Relaxed point defects in Al3InZn2Se8 (C2)

Each is one defect in a periodic cell, named by the atoms that it adds and removes. Nearby atoms may have rearranged, and its site needn't be the most stable one. Unless it was free, the lattice is the bulk crystal's, which may come from another functional.

In in place of one Zn atom (Al12In5Se32Zn7, charge -1), loosely relaxed in r2SCAN+rVV10:
56
Lattice="0 -11.1035 0 -4.9754 -5.5517 9.8068 -7.5099 0 -9.9445" pbc="T T T"
Al -7.454 -5.493 -9.774
Se -7.002 -1.388 -8.09
Se -7.48 -6.719 -7.652
Al -6.256 -10.991 -6.402
Al -6.339 -5.375 -6.162
Se -8.062 -9.522 -5.715
Se -8.068 -3.792 -5.568
In -9.905 -5.597 -5.073
In -3.799 -2.774 -4.923
Se -5.707 -12.194 -4.33
Se -5.655 -6.716 -4.238
Al -7.422 -8.274 -3.731
Al -7.497 -2.575 -3.587
Se -9.367 -7.134 -3.073
Se -3.152 -9.789 -3.033
Se -3.227 -4.331 -2.97
Se -9.424 -12.482 -2.925
Se -6.674 -9.646 -1.942
Se -6.749 -4.059 -1.894
Zn -2.461 -8.277 -1.167
Zn -8.632 -5.602 -1.233
Zn -2.492 -2.769 -1.185
Se -10.689 -15.5 -1.148
Zn -8.632 -10.907 -1.132
Se -4.358 -12.382 -0.856
Se -10.679 -9.603 -0.797
Se -4.395 -6.848 -0.788
Al -6.159 -13.69 -0.058
Al -6.188 -8.205 -0.058
In -10.358 -13.225 0.321
Se -7.79 -12.227 0.73
Se -1.729 -9.656 0.699
Se -7.985 -6.859 0.71
Se -1.793 -4.046 0.724
Zn -9.969 -8.235 1.049
Zn -3.706 -11.036 1.058
Zn -3.722 -5.464 1.087
Se -5.698 -9.699 1.781
Se -5.71 -4.116 1.766
Se -9.455 -15.206 2.63
Se -3.052 -12.594 2.911
Se -9.343 -9.832 2.879
Se -3.185 -7.069 2.917
Al -4.985 -13.827 3.543
Al -5.097 -8.262 3.571
Se -6.752 -12.292 4.176
Se -6.861 -6.708 4.152
In -8.751 -13.908 4.704
In -2.512 -11.098 4.933
Se -4.406 -3.987 5.524
Se -4.487 -9.507 5.585
Al -6.242 -11.064 6.214
Al -6.207 -5.485 6.159
Se -5.528 -6.989 7.871
Se -5.494 -12.424 8.009
Al -4.972 -5.554 9.734

In in place of one Al atom (Al11In5Se32Zn8, charge -2), loosely relaxed in r2SCAN+rVV10:
56
Lattice="0 -11.1035 0 -4.9754 -5.5517 9.8068 -7.5099 0 -9.9445" pbc="T T T"
Se -6.95 -6.861 -8.167
Se -6.919 -1.532 -7.976
Al -6.149 -11.067 -6.362
Al -6.263 -5.517 -6.325
Se -7.754 -9.402 -6.109
Se -8.017 -3.967 -5.711
In -3.803 -8.352 -5.019
In -9.775 -10.477 -4.33
Se -5.776 -6.795 -4.319
Se -5.685 -1.189 -4.286
Al -7.617 -8.456 -3.89
Al -7.45 -2.754 -3.653
Se -9.391 -7.024 -3.083
Se -9.4 -12.846 -2.97
Se -3.213 -9.819 -2.985
Se -3.341 -4.303 -2.942
Se -6.774 -9.708 -2.002
Se -6.641 -4.147 -1.883
Zn -8.69 -11.203 -1.272
Zn -8.672 -5.45 -1.275
Zn -2.527 -8.243 -1.182
Zn -2.549 -2.71 -1.184
Se -10.59 -15.106 -0.917
Se -10.613 -9.675 -0.941
Se -4.462 -6.818 -0.829
Se -4.414 -12.337 -0.715
Al -6.259 -8.225 -0.162
Al -6.192 -13.746 -0.035
In -0.038 -10.983 0.064
Se -8.044 -6.862 0.599
Se -7.986 -12.395 0.72
Se -1.792 -4.034 0.718
Se -1.968 -9.492 0.787
Zn -9.934 -13.825 1.02
Zn -9.946 -8.334 0.969
Zn -3.719 -5.487 1.075
Zn -3.755 -11.079 1.284
Se -5.794 -9.642 1.729
Se -5.6 -4.049 1.843
Se -9.157 -15.432 2.763
Se -9.286 -9.871 2.843
Se -3.131 -7.046 2.927
Se -3.056 -12.283 3.28
Al -5.15 -8.205 3.499
Al -4.89 -13.669 3.599
Se -6.899 -6.615 4.061
Se -6.829 -12.296 4.166
In -8.714 -8.338 4.836
In -2.51 -5.516 4.909
Se -4.81 -9.354 5.515
Se -4.479 -3.943 5.59
Al -6.354 -10.993 6.149
Al -6.273 -5.481 6.12
Se -5.558 -6.964 7.827
Se -5.54 -12.405 7.905
Al -4.963 -10.933 9.751

Al in place of one Zn atom (Al28In9Se72Zn17, charge +1), relaxed in r2SCAN+rVV10:
126
Lattice="-11.218 -2.7759 9.738 6.2427 13.8794 0.0688 -7.5099 11.1035 -9.9445" pbc="T T T"
Se -3.07 20.938 -9.136
Al -5.025 13.951 -8.771
Se -6.991 9.764 -8.089
Se -6.947 15.307 -8.108
Se -4.348 12.443 -6.983
Se -4.321 17.943 -6.983
Se -4.322 23.488 -6.991
Al -6.306 11.181 -6.319
Al -6.248 16.758 -6.291
Al -0.029 19.513 -6.255
Se -8.059 12.728 -5.708
Se -1.786 15.516 -5.653
Se -8.049 18.267 -5.713
Se -1.801 21.062 -5.648
In -3.753 8.323 -4.975
In -10.019 11.101 -5.046
In -3.745 19.445 -4.966
In -3.725 13.94 -4.924
Se -11.95 12.733 -4.364
Se -5.697 9.965 -4.311
Se -5.712 15.51 -4.282
Se -5.706 21.053 -4.304
Se 0.543 18.286 -4.23
Al -13.727 11.194 -3.772
Al -7.486 8.42 -3.689
Al -7.496 13.961 -3.676
Al -7.484 19.52 -3.683
Al -1.24 11.184 -3.62
Al -1.234 16.754 -3.612
Se -3.182 6.835 -2.961
Se -9.426 9.622 -3.037
Se -3.192 12.382 -2.97
Se -9.43 15.166 -3.025
Se -3.185 17.94 -2.966
Se -9.43 20.734 -3.033
Se 3.054 15.162 -2.9
Se -12.996 9.766 -2.004
Se -13.008 15.311 -1.985
Se -0.523 4.203 -1.875
Se -6.757 6.996 -1.931
Se -0.512 9.768 -1.855
Se -6.764 12.547 -1.918
Se -0.519 15.319 -1.858
Se -6.766 18.097 -1.921
Zn -14.934 8.388 -1.288
Zn -14.999 13.977 -1.329
Zn -2.515 2.857 -1.156
Zn -8.731 5.632 -1.212
Zn -8.739 11.185 -1.21
Zn -8.742 16.738 -1.209
Zn -2.485 8.409 -1.146
Zn -2.499 13.965 -1.142
Se -10.686 7.051 -0.891
Se -16.914 9.842 -0.887
Se -10.706 12.603 -0.875
Se -10.693 18.156 -0.89
Se -4.452 4.28 -0.818
Se -4.435 9.822 -0.817
Se -4.446 15.383 -0.816
Se 1.802 7.061 -0.746
Se 1.804 12.612 -0.743
Al -6.251 2.92 -0.066
Al -12.479 5.693 -0.133
Al -0.01 5.703 -0.059
Al -6.243 8.472 -0.07
Al -12.457 11.199 -0.132
Al -6.239 14.023 -0.056
Al -12.488 16.799 -0.131
Al -0.051 0.139 0.028
Al 0.002 11.251 0.001
Se -14.292 7.053 0.613
Se -14.333 12.558 0.588
Se -1.824 1.519 0.749
Se -8.05 4.28 0.677
Se -1.792 7.033 0.745
Se -8.049 9.829 0.675
Se -1.805 12.604 0.738
Se -8.049 15.382 0.673
Zn -9.981 8.39 0.995
Zn -9.988 13.961 1.005
Zn -9.991 19.494 0.997
Zn -3.76 5.626 1.067
Zn 2.49 8.423 1.139
Zn -3.751 11.182 1.065
Zn -3.755 16.739 1.071
Zn 2.466 13.964 1.151
Se -11.976 4.215 1.722
Se -11.968 9.752 1.732
Se -11.971 15.312 1.717
Se -5.74 1.444 1.795
Se -5.728 6.989 1.786
Se -5.725 12.536 1.795
Se 0.512 9.764 1.855
Se -9.297 6.829 2.825
Se -9.292 12.383 2.82
Se -9.301 17.932 2.822
Se -3.051 4.064 2.893
Se -3.057 9.6 2.888
Se -3.052 15.156 2.886
Al -4.998 2.863 3.549
Al -11.245 5.639 3.479
Al -5.005 8.41 3.549
Al -11.226 11.185 3.488
Al -4.997 13.966 3.55
Al 1.245 11.185 3.613
Se -13.028 7.178 4.094
Se -6.776 4.4 4.168
Se -6.782 9.951 4.164
Se -0.532 12.726 4.226
Se -6.781 15.499 4.155
In -8.743 2.79 4.811
In -8.733 8.331 4.83
In -8.732 13.885 4.828
In -2.504 5.554 4.911
In -2.492 11.113 4.883
Se -10.685 4.407 5.51
Se -10.682 9.951 5.514
Se -4.442 7.179 5.583
Se -4.435 12.728 5.582
Al -12.465 2.864 6.1
Al -6.224 5.638 6.191
Al -6.222 11.194 6.18
Se -8.162 1.288 6.826
Se -8.157 6.845 6.847
Se -5.477 9.791 7.959
Zn -7.47 8.418 8.66

Zn in place of one Al atom (Al26In9Se72Zn19, charge -1), relaxed in r2SCAN+rVV10:
126
Lattice="-11.218 -2.7759 9.738 6.2427 13.8794 0.0688 -7.5099 11.1035 -9.9445" pbc="T T T"
Se -3.071 20.937 -9.143
Zn -5.018 13.944 -8.781
Se -6.98 9.76 -8.098
Se -6.981 15.326 -8.084
Se -4.315 12.376 -6.967
Se -4.317 17.964 -7.004
Se -4.33 23.486 -6.977
Al -6.297 11.21 -6.33
Al -6.239 16.736 -6.302
Al -0.025 19.52 -6.259
Se -8.041 12.725 -5.755
Se -8.042 18.277 -5.714
Se -1.797 15.498 -5.639
Se -1.798 21.057 -5.635
In -9.936 11.128 -5.056
In -3.777 8.343 -4.979
In -3.819 13.929 -4.972
In -9.973 16.642 -4.984
In -3.755 19.435 -4.979
Se -11.933 12.716 -4.371
Se -5.711 9.96 -4.3
Se -5.689 15.564 -4.292
Se -5.707 21.053 -4.298
Se 0.541 18.283 -4.232
Al -13.712 11.192 -3.763
Al -7.489 8.428 -3.678
Zn -7.483 13.958 -3.66
Al -7.484 19.505 -3.694
Al -1.254 11.207 -3.624
Al -1.242 16.74 -3.625
Se -3.177 6.851 -2.97
Se -9.424 9.626 -3.026
Se -3.187 12.406 -2.98
Se -9.47 15.163 -3
Se -3.17 17.953 -2.96
Se -9.42 20.721 -3.034
Se 3.06 15.174 -2.908
Se -13.001 9.77 -1.992
Se -13.011 15.328 -1.99
Se -0.515 4.224 -1.856
Se -6.748 6.999 -1.922
Se -0.516 9.779 -1.866
Se -6.726 12.501 -1.885
Se -0.517 15.329 -1.851
Se -6.767 18.095 -1.921
Zn -14.971 8.405 -1.278
Zn -14.977 13.966 -1.284
Zn -8.72 5.634 -1.212
Zn -8.686 11.213 -1.205
Zn -2.507 13.965 -1.153
Zn -8.758 16.701 -1.239
Zn -2.49 2.855 -1.148
Zn -2.487 8.414 -1.144
Se -10.679 7.043 -0.877
Se -16.92 9.824 -0.946
Se -10.679 12.594 -0.879
Se -10.682 18.164 -0.874
Se -4.437 4.28 -0.812
Se 1.8 7.056 -0.759
Se -4.433 9.823 -0.813
Se -4.452 15.373 -0.806
Se 1.802 12.607 -0.745
Al -6.238 2.923 -0.061
Al -12.49 5.692 -0.142
Al -6.24 8.475 -0.062
Al -12.477 11.247 -0.132
Al -6.26 13.985 -0.084
Al -12.478 16.807 -0.138
Al 0.004 0.139 0.004
Al 0.012 5.694 0.011
Al -0.002 11.252 -0.002
Se -14.284 7.055 0.613
Se -14.293 12.598 0.598
Se -1.804 1.501 0.73
Se -8.048 4.274 0.679
Se -1.797 7.053 0.735
Se -8.051 9.811 0.688
Se -1.805 12.609 0.735
Se -8.036 15.383 0.68
Zn -9.992 8.399 1.006
Zn -9.983 13.967 0.986
Zn -9.991 19.512 1.002
Zn -3.742 5.63 1.081
Zn 2.493 8.415 1.125
Zn -3.756 11.189 1.066
Zn 2.496 13.958 1.148
Zn -3.76 16.731 1.064
Se -11.969 4.221 1.723
Se -11.965 9.762 1.725
Se -11.963 15.322 1.716
Se -5.72 1.446 1.795
Se -5.721 6.991 1.789
Se -5.719 12.54 1.811
Se 0.515 9.772 1.851
Se -9.299 6.827 2.834
Se -9.297 12.382 2.816
Se -9.292 17.932 2.824
Se -3.051 4.08 2.907
Se -3.062 9.614 2.892
Se -3.055 15.169 2.899
Al -11.245 5.636 3.488
Al -11.245 11.195 3.482
Al -4.978 2.863 3.56
Al -5.001 8.411 3.554
Al 1.246 11.188 3.62
Al -4.993 13.963 3.555
Se -13.022 7.171 4.1
Se -6.769 4.398 4.168
Se -6.78 9.958 4.162
Se -0.539 12.721 4.234
Se -6.772 15.501 4.17
In -8.72 2.784 4.836
In -8.728 8.336 4.834
In -8.736 13.886 4.818
In -2.491 11.108 4.903
Se -10.676 4.399 5.511
Se -10.676 9.953 5.504
Se -4.44 7.186 5.57
Se -4.434 12.733 5.587
Al -12.461 2.868 6.12
Al -6.208 5.647 6.185
Al -6.217 11.193 6.185
Se -8.148 1.284 6.841
Se -8.157 6.839 6.84
Se -5.489 9.773 7.943
Zn -7.467 8.413 8.656
